Relaxed structures from a DFT study of Al(C2H5)2Cp adsorbed on Al-terminated Al3Ti(110)

They can include metastable forms and reference structures, such as a clean host or a free molecule. Learned potentials proposed many of the starting structures, and made any amorphous part.

A slab (Al89C9H15Ti24), relaxed in rev-vdW-DF2 with the first 64 atoms held:
137
Lattice="13.8447 0 0 -3.1364 13.4847 0 0 0 27.5" pbc="T T F"
Al 2.4 0.843 6
Al 9.322 0.843 6
Al 0.277 2.528 6
Al 7.2 2.528 6
Al 5.077 4.214 6
Al 11.999 4.214 6
Al 2.954 5.9 6
Al 9.877 5.9 6
Al 0.832 7.585 6
Al 7.754 7.585 6
Al -1.291 9.271 6
Al 5.631 9.271 6
Al 3.509 10.956 6
Al 10.431 10.956 6
Al 1.386 12.642 6
Al 8.309 12.642 6
Al 0 0 7.355
Ti 6.922 0 7.355
Al 4.8 1.686 7.355
Ti 11.722 1.686 7.355
Ti 2.677 3.371 7.355
Al 9.599 3.371 7.355
Al 0.554 5.057 7.355
Ti 7.477 5.057 7.355
Ti -1.568 6.742 7.355
Al 5.354 6.742 7.355
Ti 3.232 8.428 7.355
Al 10.154 8.428 7.355
Al 1.109 10.114 7.355
Ti 8.031 10.114 7.355
Ti -1.014 11.799 7.355
Al 5.909 11.799 7.355
Al 2.4 0.843 8.71
Al 9.322 0.843 8.71
Al 0.277 2.528 8.71
Al 7.2 2.528 8.71
Al 5.077 4.214 8.71
Al 11.999 4.214 8.71
Al 2.954 5.9 8.71
Al 9.877 5.9 8.71
Al 0.832 7.585 8.71
Al 7.754 7.585 8.71
Al -1.291 9.271 8.71
Al 5.631 9.271 8.71
Al 3.509 10.956 8.71
Al 10.431 10.956 8.71
Al 1.386 12.642 8.71
Al 8.309 12.642 8.71
Ti 0 0 10.066
Al 6.922 0 10.066
Ti 4.8 1.686 10.066
Al 11.722 1.686 10.066
Al 2.677 3.371 10.066
Ti 9.599 3.371 10.066
Ti 0.554 5.057 10.066
Al 7.477 5.057 10.066
Al -1.568 6.742 10.066
Ti 5.354 6.742 10.066
Al 3.232 8.428 10.066
Ti 10.154 8.428 10.066
Ti 1.109 10.114 10.066
Al 8.031 10.114 10.066
Al -1.014 11.799 10.066
Ti 5.909 11.799 10.066
Al 2.4 0.845 11.415
Al 9.324 0.842 11.414
Al 0.278 2.528 11.414
Al 7.201 2.528 11.408
Al 5.079 4.214 11.412
Al 12.001 4.215 11.417
Al 2.953 5.9 11.394
Al 9.877 5.9 11.416
Al 0.83 7.586 11.413
Al 7.753 7.583 11.418
Al -1.292 9.272 11.414
Al 5.63 9.269 11.417
Al 3.509 10.956 11.415
Al 10.43 10.956 11.414
Al 1.387 12.644 11.417
Al 8.308 12.641 11.415
Ti 6.923 0 12.785
Ti 11.723 1.684 12.782
Ti 2.684 3.383 12.779
Ti 7.479 5.051 12.775
Ti -1.569 6.743 12.785
Ti 3.228 8.428 12.777
Ti 8.029 10.111 12.784
Ti -1.015 11.8 12.782
Al 4.802 1.694 12.977
Al 9.605 3.372 12.956
Al 0.551 5.055 12.97
Al 5.349 6.732 12.969
Al 10.152 8.426 12.965
Al 1.108 10.117 12.958
Al 5.908 11.798 12.964
Al 10.707 13.482 12.961
Al 7.215 2.532 14.045
Al 2.945 5.903 14.043
Al 2.397 0.841 14.056
Al 9.327 0.841 14.062
Al 0.275 2.524 14.056
Al 5.084 4.216 14.107
Al 11.998 4.211 14.068
Al 9.872 5.896 14.064
Al 0.831 7.596 14.053
Al 7.752 7.579 14.067
Al -1.293 9.274 14.061
Al 5.629 9.269 14.066
Al 3.507 10.953 14.063
Al 10.429 10.956 14.062
Al 1.384 12.642 14.066
Al 8.309 12.64 14.062
H 2.335 3.025 16.627
H 5.008 2.654 16.8
C 4.493 3.615 16.799
C 5.106 4.887 16.805
H 1.852 5.693 16.799
C 3.08 3.785 16.861
H 6.176 5.078 16.851
C 2.832 5.218 16.867
C 4.092 5.87 16.874
H 4.246 6.947 16.921
H -0.063 4.489 17.483
H 0.175 2.78 17.875
C -0.062 3.763 18.313
H 12.746 3.706 18.682
Al 2.821 4.357 18.902
H 6.111 3.884 19.429
C 0.93 4.149 19.422
H 5.907 5.638 19.493
H 0.615 5.102 19.889
C 5.699 4.704 20.035
H 0.88 3.411 20.245
C 4.2 4.522 20.293
H 4.038 3.615 20.909
H 3.829 5.345 20.935
H 6.268 4.736 20.977

A slab (Al89C9H15Ti24), relaxed in rev-vdW-DF2 with the first 64 atoms held:
137
Lattice="13.8447 0 0 -3.1364 13.4847 0 0 0 27.5" pbc="T T F"
Al 2.4 0.843 6
Al 9.322 0.843 6
Al 0.277 2.528 6
Al 7.2 2.528 6
Al 5.077 4.214 6
Al 11.999 4.214 6
Al 2.954 5.9 6
Al 9.877 5.9 6
Al 0.832 7.585 6
Al 7.754 7.585 6
Al -1.291 9.271 6
Al 5.631 9.271 6
Al 3.509 10.956 6
Al 10.431 10.956 6
Al 1.386 12.642 6
Al 8.309 12.642 6
Al 0 0 7.355
Ti 6.922 0 7.355
Al 4.8 1.686 7.355
Ti 11.722 1.686 7.355
Ti 2.677 3.371 7.355
Al 9.599 3.371 7.355
Al 0.554 5.057 7.355
Ti 7.477 5.057 7.355
Ti -1.568 6.742 7.355
Al 5.354 6.742 7.355
Ti 3.232 8.428 7.355
Al 10.154 8.428 7.355
Al 1.109 10.114 7.355
Ti 8.031 10.114 7.355
Ti -1.014 11.799 7.355
Al 5.909 11.799 7.355
Al 2.4 0.843 8.71
Al 9.322 0.843 8.71
Al 0.277 2.528 8.71
Al 7.2 2.528 8.71
Al 5.077 4.214 8.71
Al 11.999 4.214 8.71
Al 2.954 5.9 8.71
Al 9.877 5.9 8.71
Al 0.832 7.585 8.71
Al 7.754 7.585 8.71
Al -1.291 9.271 8.71
Al 5.631 9.271 8.71
Al 3.509 10.956 8.71
Al 10.431 10.956 8.71
Al 1.386 12.642 8.71
Al 8.309 12.642 8.71
Ti 0 0 10.066
Al 6.922 0 10.066
Ti 4.8 1.686 10.066
Al 11.722 1.686 10.066
Al 2.677 3.371 10.066
Ti 9.599 3.371 10.066
Ti 0.554 5.057 10.066
Al 7.477 5.057 10.066
Al -1.568 6.742 10.066
Ti 5.354 6.742 10.066
Al 3.232 8.428 10.066
Ti 10.154 8.428 10.066
Ti 1.109 10.114 10.066
Al 8.031 10.114 10.066
Al -1.014 11.799 10.066
Ti 5.909 11.799 10.066
Al 2.4 0.843 11.415
Al 9.325 0.843 11.415
Al 0.28 2.53 11.406
Al 7.204 2.528 11.413
Al 5.078 4.213 11.409
Al 12 4.218 11.405
Al 2.954 5.902 11.442
Al 9.877 5.9 11.415
Al 0.834 7.586 11.44
Al 7.748 7.584 11.4
Al -1.292 9.272 11.412
Al 5.623 9.268 11.393
Al 3.506 10.949 11.387
Al 10.429 10.961 11.414
Al 1.386 12.636 11.399
Al 8.308 12.644 11.416
Ti 11.727 1.693 12.781
Ti 2.689 3.369 12.763
Ti 7.482 5.054 12.781
Ti 12.272 6.754 12.765
Ti 8.026 10.109 12.776
Ti -1.02 11.805 12.781
Ti 3.782 13.481 12.775
Al 0.581 5.091 12.912
Ti 3.222 8.422 12.884
Al 13.842 0.002 12.966
Al 4.806 1.691 12.954
Al 9.6 3.369 12.964
Al 5.361 6.731 12.98
Al 10.156 8.436 12.955
Al 1.092 10.121 12.97
Al 5.91 11.8 12.978
Al 0.281 2.539 14.045
Al 12.006 4.219 14.043
Al 7.78 7.576 14.033
Al 5.653 9.26 14.02
Al 3.491 10.988 14.002
Al 1.369 12.668 14.033
Al 9.325 0.844 14.065
Al 2.396 0.863 14.061
Al 7.205 2.519 14.062
Al 5.088 4.198 14.052
Al 9.895 5.901 14.061
Al -1.308 9.278 14.056
Al 10.42 10.96 14.062
Al 8.308 12.645 14.066
Al 2.98 5.9 14.182
Al 0.828 7.614 14.176
Al 3.516 8.858 15.983
H 1.848 4.386 16.079
H -0.309 6.014 16.056
H 1.713 10.734 16.23
H 6.129 9.229 16.349
C 1.849 5.439 16.356
C 0.697 6.303 16.355
H 5.725 7.518 16.362
H 3.305 11.436 16.495
C 5.382 8.501 16.741
C 2.676 10.557 16.75
C 2.904 6.127 16.976
C 1.059 7.51 16.967
H 3.898 5.729 17.177
H 0.397 8.352 17.163
C 2.443 7.433 17.326
H 2.896 8.041 18.111
C 5.538 8.534 18.274
C 2.425 10.613 18.27
H 6.571 8.3 18.58
H 1.705 9.847 18.597
H 2.008 11.587 18.572
H 5.295 9.524 18.687
H 4.887 7.799 18.774
H 3.347 10.463 18.849

A slab (Al89C9H15Ti24), relaxed in rev-vdW-DF2 with the first 64 atoms held:
137
Lattice="13.8447 0 0 -3.1364 13.4847 0 0 0 27.5" pbc="T T F"
Al 2.4 0.843 6
Al 9.322 0.843 6
Al 0.277 2.528 6
Al 7.2 2.528 6
Al 5.077 4.214 6
Al 11.999 4.214 6
Al 2.954 5.9 6
Al 9.877 5.9 6
Al 0.832 7.585 6
Al 7.754 7.585 6
Al -1.291 9.271 6
Al 5.631 9.271 6
Al 3.509 10.956 6
Al 10.431 10.956 6
Al 1.386 12.642 6
Al 8.309 12.642 6
Al 0 0 7.355
Ti 6.922 0 7.355
Al 4.8 1.686 7.355
Ti 11.722 1.686 7.355
Ti 2.677 3.371 7.355
Al 9.599 3.371 7.355
Al 0.554 5.057 7.355
Ti 7.477 5.057 7.355
Ti -1.568 6.742 7.355
Al 5.354 6.742 7.355
Ti 3.232 8.428 7.355
Al 10.154 8.428 7.355
Al 1.109 10.114 7.355
Ti 8.031 10.114 7.355
Ti -1.014 11.799 7.355
Al 5.909 11.799 7.355
Al 2.4 0.843 8.71
Al 9.322 0.843 8.71
Al 0.277 2.528 8.71
Al 7.2 2.528 8.71
Al 5.077 4.214 8.71
Al 11.999 4.214 8.71
Al 2.954 5.9 8.71
Al 9.877 5.9 8.71
Al 0.832 7.585 8.71
Al 7.754 7.585 8.71
Al -1.291 9.271 8.71
Al 5.631 9.271 8.71
Al 3.509 10.956 8.71
Al 10.431 10.956 8.71
Al 1.386 12.642 8.71
Al 8.309 12.642 8.71
Ti 0 0 10.066
Al 6.922 0 10.066
Ti 4.8 1.686 10.066
Al 11.722 1.686 10.066
Al 2.677 3.371 10.066
Ti 9.599 3.371 10.066
Ti 0.554 5.057 10.066
Al 7.477 5.057 10.066
Al -1.568 6.742 10.066
Ti 5.354 6.742 10.066
Al 3.232 8.428 10.066
Ti 10.154 8.428 10.066
Ti 1.109 10.114 10.066
Al 8.031 10.114 10.066
Al -1.014 11.799 10.066
Ti 5.909 11.799 10.066
Al 2.401 0.842 11.413
Al 9.323 0.844 11.414
Al 0.278 2.527 11.396
Al 7.202 2.53 11.417
Al 5.077 4.214 11.415
Al 11.998 4.216 11.41
Al 2.953 5.898 11.417
Al 9.876 5.901 11.409
Al 0.83 7.584 11.417
Al 7.753 7.586 11.414
Al -1.291 9.271 11.416
Al 5.63 9.27 11.415
Al 3.508 10.955 11.415
Al 10.431 10.958 11.417
Al 1.387 12.641 11.414
Al 8.308 12.643 11.414
Ti 6.922 -0.001 12.782
Ti 11.73 1.695 12.778
Ti 2.677 3.368 12.778
Ti 7.476 5.058 12.785
Ti 12.271 6.743 12.776
Ti 3.229 8.426 12.784
Ti 8.029 10.115 12.782
Ti -1.014 11.799 12.786
Al 13.843 -0.001 12.97
Al 4.803 1.685 12.958
Al 9.604 3.375 12.975
Al 0.545 5.05 12.968
Al 5.352 6.741 12.964
Al 10.153 8.434 12.957
Al 1.107 10.112 12.965
Al 5.906 11.797 12.962
Al 9.877 5.915 14.046
Al 2.409 0.845 14.053
Al 9.319 0.839 14.054
Al 0.28 2.523 14.05
Al 7.199 2.527 14.066
Al 5.073 4.212 14.063
Al 11.996 4.22 14.097
Al 2.952 5.897 14.066
Al 0.826 7.583 14.066
Al 7.751 7.589 14.062
Al -1.294 9.267 14.064
Al 5.629 9.271 14.063
Al 3.508 10.955 14.062
Al 10.427 10.955 14.067
Al 1.389 12.641 14.061
Al 8.304 12.641 14.056
H 11.197 1.459 16.622
H 0.041 1.139 16.729
C 13.355 2.085 16.846
C 11.654 3.648 16.838
C -0.959 4.337 16.845
C 11.913 2.246 16.862
C 0.085 3.385 16.87
H 1.15 3.605 16.919
H 10.665 4.102 16.881
H -0.834 5.416 16.899
H 9.76 12.585 17.458
H 8.023 12.741 17.756
C 8.99 12.546 18.247
H 8.96 11.505 18.605
Al 12.531 1.967 18.891
C 12.407 0.061 19.38
H -0.196 5.105 19.533
H 11.886 5.212 19.518
H 10.215 13.276 19.89
C -1.102 4.831 20.091
H 8.499 13.448 20.166
C 12.651 3.318 20.313
H -0.337 2.979 20.926
H 11.769 3.09 20.944
H -1.077 5.377 21.048

A slab (Al89C9H15Ti24), relaxed in rev-vdW-DF2 with the first 64 atoms held:
137
Lattice="13.8447 0 0 -3.1364 13.4847 0 0 0 27.5" pbc="T T F"
Al 2.4 0.843 6
Al 9.322 0.843 6
Al 0.277 2.528 6
Al 7.2 2.528 6
Al 5.077 4.214 6
Al 11.999 4.214 6
Al 2.954 5.9 6
Al 9.877 5.9 6
Al 0.832 7.585 6
Al 7.754 7.585 6
Al -1.291 9.271 6
Al 5.631 9.271 6
Al 3.509 10.956 6
Al 10.431 10.956 6
Al 1.386 12.642 6
Al 8.309 12.642 6
Al 0 0 7.355
Ti 6.922 0 7.355
Al 4.8 1.686 7.355
Ti 11.722 1.686 7.355
Ti 2.677 3.371 7.355
Al 9.599 3.371 7.355
Al 0.554 5.057 7.355
Ti 7.477 5.057 7.355
Ti -1.568 6.742 7.355
Al 5.354 6.742 7.355
Ti 3.232 8.428 7.355
Al 10.154 8.428 7.355
Al 1.109 10.114 7.355
Ti 8.031 10.114 7.355
Ti -1.014 11.799 7.355
Al 5.909 11.799 7.355
Al 2.4 0.843 8.71
Al 9.322 0.843 8.71
Al 0.277 2.528 8.71
Al 7.2 2.528 8.71
Al 5.077 4.214 8.71
Al 11.999 4.214 8.71
Al 2.954 5.9 8.71
Al 9.877 5.9 8.71
Al 0.832 7.585 8.71
Al 7.754 7.585 8.71
Al -1.291 9.271 8.71
Al 5.631 9.271 8.71
Al 3.509 10.956 8.71
Al 10.431 10.956 8.71
Al 1.386 12.642 8.71
Al 8.309 12.642 8.71
Ti 0 0 10.066
Al 6.922 0 10.066
Ti 4.8 1.686 10.066
Al 11.722 1.686 10.066
Al 2.677 3.371 10.066
Ti 9.599 3.371 10.066
Ti 0.554 5.057 10.066
Al 7.477 5.057 10.066
Al -1.568 6.742 10.066
Ti 5.354 6.742 10.066
Al 3.232 8.428 10.066
Ti 10.154 8.428 10.066
Ti 1.109 10.114 10.066
Al 8.031 10.114 10.066
Al -1.014 11.799 10.066
Ti 5.909 11.799 10.066
Al 2.401 0.844 11.418
Al 9.323 0.841 11.409
Al 0.278 2.528 11.416
Al 7.2 2.527 11.412
Al 5.076 4.215 11.391
Al 11.998 4.213 11.417
Al 2.953 5.901 11.411
Al 9.875 5.898 11.416
Al 0.83 7.586 11.415
Al 7.754 7.584 11.417
Al -1.291 9.271 11.415
Al 5.631 9.27 11.417
Al 3.509 10.957 11.416
Al 10.432 10.956 11.414
Al 1.388 12.643 11.418
Al 8.31 12.641 11.414
Ti 6.929 0.001 12.778
Ti 11.723 1.685 12.785
Ti 2.677 3.375 12.775
Ti 7.468 5.049 12.778
Ti 12.275 6.743 12.783
Ti 3.23 8.428 12.785
Ti 8.033 10.113 12.782
Ti -1.012 11.801 12.784
Al 0.003 0.002 12.965
Al 4.808 1.692 12.964
Al 9.595 3.367 12.975
Al 0.551 5.057 12.96
Al 5.355 6.747 12.967
Al 10.153 8.427 12.964
Al 1.11 10.115 12.965
Al 5.91 11.794 12.958
Al 9.323 0.83 14.046
Al 5.074 4.223 14.032
Al 2.403 0.846 14.067
Al 0.282 2.531 14.066
Al 7.208 2.53 14.101
Al 11.999 4.216 14.067
Al 2.945 5.898 14.052
Al 9.873 5.899 14.062
Al 0.829 7.586 14.063
Al 7.755 7.582 14.063
Al -1.291 9.271 14.062
Al 5.633 9.272 14.067
Al 3.511 10.961 14.064
Al 10.433 10.956 14.061
Al 1.389 12.644 14.066
Al 8.312 12.639 14.061
H 4.088 3.047 16.538
H 6.035 1.181 16.72
C 6.18 2.258 16.786
C 5.138 3.226 16.778
H 5.28 5.501 16.833
C 7.417 2.928 16.927
C 5.774 4.534 16.932
H 8.387 2.448 17.037
C 7.168 4.31 17.046
H 7.918 5.088 17.174
H 3.006 5.74 17.547
H 2.223 4.154 17.6
C 2.531 5.009 18.223
H 1.607 5.481 18.594
Al 5.188 3.752 18.875
H 7.596 1.443 19.447
C 3.467 4.584 19.365
H 8.391 3.005 19.678
H 2.941 3.883 20.039
H 3.696 5.458 20.004
C 7.658 2.313 20.117
C 6.294 2.98 20.306
H 5.6 2.273 20.803
H 6.384 3.813 21.031
H 8.071 1.961 21.075
